Relaxed structures: P-3m1 CaMg2Sb2(10-11) on Fm-3m MgO(100)

2 cells of CaMg2Sb2(10-11) on 9 of MgO(100), with [2-1-1-3] along [011]; the film is strained by +2.5% and −3.3% in the plane and +0.4% along its normal. The learned potential PET-MAD placed the film on the substrate, for up to three pairs of terminations. DFT then relaxed up to 6 Å on each side of the interface, with the rest of the substrate held and the rest of the film rigid, and the same atoms of each slab alone.

The strained slab of P-3m1 CaMg2Sb2(10-11) alone (14 Ca, 28 Mg and 28 Sb atoms), relaxed in r2SCAN+rVV10:
70
Lattice="-8.8772 0 0 -2.9591 -8.8772 0 0 0 36" pbc="T T F"
Mg -7.213 -7.445 6.559
Mg -5.733 -3.006 6.56
Sb -5.093 -5.652 6.91
Sb -3.613 -1.213 6.91
Ca -3.664 -8.412 7.432
Ca -2.183 -3.973 7.432
Sb -9.705 -6.759 7.522
Sb -8.225 -2.321 7.522
Mg -7.638 -4.942 8.394
Mg -6.159 -0.502 8.394
Mg -4.713 -5.685 9.762
Mg -3.234 -1.246 9.762
Sb -4.071 -8.323 10.55
Sb -2.592 -3.885 10.55
Ca -10.021 -6.681 10.832
Ca -8.542 -2.242 10.832
Sb -7.142 -5.043 11.189
Sb -5.663 -0.605 11.189
Mg -6.52 -7.683 11.924
Mg -5.041 -3.244 11.924
Mg -3.627 -8.406 13.347
Mg -2.147 -3.968 13.347
Sb -10.397 -6.598 14.102
Sb -8.918 -2.16 14.102
Ca -7.5 -4.964 14.417
Ca -6.02 -0.526 14.417
Sb -6.079 -7.765 14.734
Sb -4.599 -3.327 14.734
Mg -3.973 -5.957 15.491
Mg -2.493 -1.518 15.491
Mg -9.956 -6.68 16.914
Mg -8.477 -2.241 16.914
Sb -7.85 -4.872 17.67
Sb -6.37 -0.433 17.67
Ca -6.431 -7.676 17.984
Ca -4.952 -3.238 17.984
Sb -3.531 -6.039 18.302
Sb -2.052 -1.601 18.302
Mg -2.905 -8.669 19.059
Mg -1.425 -4.231 19.059
Mg -7.409 -4.954 20.482
Mg -5.929 -0.515 20.482
Sb -6.781 -7.584 21.237
Sb -5.302 -3.146 21.237
Ca -3.884 -5.95 21.552
Ca -2.404 -1.512 21.552
Sb -11.34 -8.752 21.869
Sb -9.861 -4.313 21.869
Mg -9.234 -6.943 22.626
Mg -7.755 -2.504 22.626
Mg -6.34 -7.666 24.049
Mg -4.861 -3.228 24.049
Sb -4.234 -5.858 24.805
Sb -2.754 -1.419 24.805
Ca -11.721 -8.665 25.151
Ca -10.242 -4.226 25.151
Sb -8.792 -7.022 25.428
Sb -7.312 -2.583 25.428
Mg -6.659 -5.22 26.213
Mg -5.179 -0.781 26.213
Mg -3.743 -5.972 27.596
Mg -2.264 -1.534 27.596
Sb -3.162 -8.591 28.45
Sb -1.683 -4.152 28.45
Ca -9.193 -6.934 28.562
Ca -7.713 -2.496 28.562
Sb -6.278 -5.258 29.059
Sb -4.798 -0.819 29.059
Mg -5.644 -7.903 29.428
Mg -4.164 -3.465 29.428
